Relaxed surfaces of CaTiN2 (P4/nmm)

Miller indices refer to the conventional cell with roughly a = 3.8 Å, c = 7.5 Å. A slab's termination, or an adsorbate's site, needn't be the most stable one. Unless it was free, the lattice is the bulk crystal's, which may come from another functional.

A (001) slab (4 Ca, 8 N and 4 Ti atoms), relaxed in r2SCAN:
16
Lattice="3.7793 0 0 0 3.7793 0 0 0 27.8186" pbc="T T F"
Ca 0.945 0.945 7.542
N 2.834 2.834 7.623
Ti 2.834 2.834 9.448
N 2.834 0.945 10.144
N 0.945 2.834 10.144
Ti 0.945 0.945 10.844
N 0.945 0.945 12.678
Ca 2.834 2.834 12.78
Ca 0.945 0.945 15.039
N 2.834 2.834 15.141
Ti 2.834 2.834 16.975
N 2.834 0.945 17.674
N 0.945 2.834 17.674
Ti 0.945 0.945 18.37
N 0.945 0.945 20.196
Ca 2.834 2.834 20.277

A (101) slab (8 Ca, 16 N and 8 Ti atoms), relaxed in r2SCAN:
32
Lattice="3.7793 0 0 0 8.4233 0 0 0 27.8541" pbc="T T F"
N 0.945 2.312 7.864
Ca 0.945 5.041 7.971
Ti 2.834 2.562 8.359
N 0.945 7.155 8.901
N 2.834 4.275 9.178
Ti 0.945 0.473 9.302
N 2.834 1.165 9.63
Ca 2.834 6.439 10.286
Ca 0.945 3.516 10.95
N 0.945 0.383 11.343
Ti 2.834 0.983 11.675
N 0.945 5.657 12.05
N 2.834 2.63 12.494
Ti 0.945 7.334 12.779
N 2.834 7.956 13.064
Ca 2.834 4.765 13.591
Ca 0.945 1.908 14.263
N 0.945 7.14 14.79
Ti 2.834 7.762 15.075
N 0.945 4.043 15.36
N 2.834 1.015 15.804
Ti 0.945 5.69 16.179
N 2.834 6.29 16.511
Ca 2.834 3.157 16.904
Ca 0.945 0.234 17.568
N 0.945 5.508 18.224
Ti 2.834 6.2 18.552
N 0.945 2.398 18.676
N 2.834 7.941 18.953
Ti 0.945 4.111 19.495
Ca 2.834 1.631 19.883
N 2.834 4.36 19.99

A (100) slab (6 Ca, 12 N and 6 Ti atoms), relaxed in r2SCAN:
24
Lattice="3.7793 0 0 0 7.5278 0 0 0 24.4682" pbc="T T F"
N 2.834 3.811 7.408
Ti 0.945 4.589 7.563
Ca 0.945 1.098 7.812
N 0.945 6.351 7.903
N 2.834 1.279 9.345
Ti 2.834 3.136 9.318
N 0.945 3.82 9.362
Ca 2.834 6.391 9.439
Ca 0.945 1.143 11.335
N 2.834 3.782 11.269
Ti 0.945 4.462 11.308
N 0.945 6.29 11.394
N 2.834 1.238 13.074
Ca 2.834 6.385 13.133
Ti 2.834 3.066 13.16
N 0.945 3.746 13.199
Ca 0.945 1.137 15.029
N 2.834 3.708 15.106
N 0.945 6.249 15.124
Ti 0.945 4.391 15.15
N 2.834 1.177 16.565
Ca 2.834 6.429 16.656
Ti 2.834 2.939 16.905
N 0.945 3.717 17.06

A (201) slab (12 Ca, 24 N and 12 Ti atoms), relaxed in r2SCAN:
48
Lattice="3.7793 0 0 0 15.5228 0 0 0 26.5662" pbc="T T F"
Ca 0.945 5.853 8.024
N 0.945 3.126 8.511
N 0.945 8.091 8.52
Ti 0.945 9.882 8.58
N 2.834 10.679 8.607
Ti 2.834 3.498 8.924
N 2.834 5.343 9.344
Ca 0.945 13.219 9.618
Ca 2.834 7.691 10.002
N 0.945 15.42 10.232
Ti 0.945 1.685 10.283
N 2.834 2.417 10.474
N 0.945 10.228 10.506
Ti 2.834 10.892 10.615
N 2.834 12.697 11.078
Ca 0.945 4.986 11.253
Ca 2.834 15.029 11.734
N 0.945 7.309 11.889
Ti 0.945 9.111 12.229
N 0.945 2 12.319
N 2.834 9.769 12.34
Ti 2.834 2.679 12.513
N 2.834 4.467 12.896
Ca 0.945 12.359 13.03
Ca 2.834 6.785 13.537
N 0.945 14.677 13.67
Ti 0.945 0.942 14.053
N 2.834 1.621 14.247
N 0.945 9.375 14.226
Ti 2.834 10.033 14.337
N 2.834 11.835 14.677
Ca 0.945 4.114 14.832
Ca 2.834 14.157 15.313
N 0.945 6.447 15.488
Ti 0.945 8.251 15.951
N 0.945 1.203 16.092
N 2.834 8.915 16.06
Ti 2.834 1.935 16.283
N 2.834 3.724 16.334
Ca 0.945 11.453 16.565
Ca 2.834 5.924 16.948
N 0.945 13.801 17.223
Ti 0.945 0.123 17.642
N 0.945 8.464 17.959
Ti 2.834 9.262 17.987
N 2.834 11.052 18.046
N 2.834 0.495 18.055
Ca 2.834 13.29 18.542
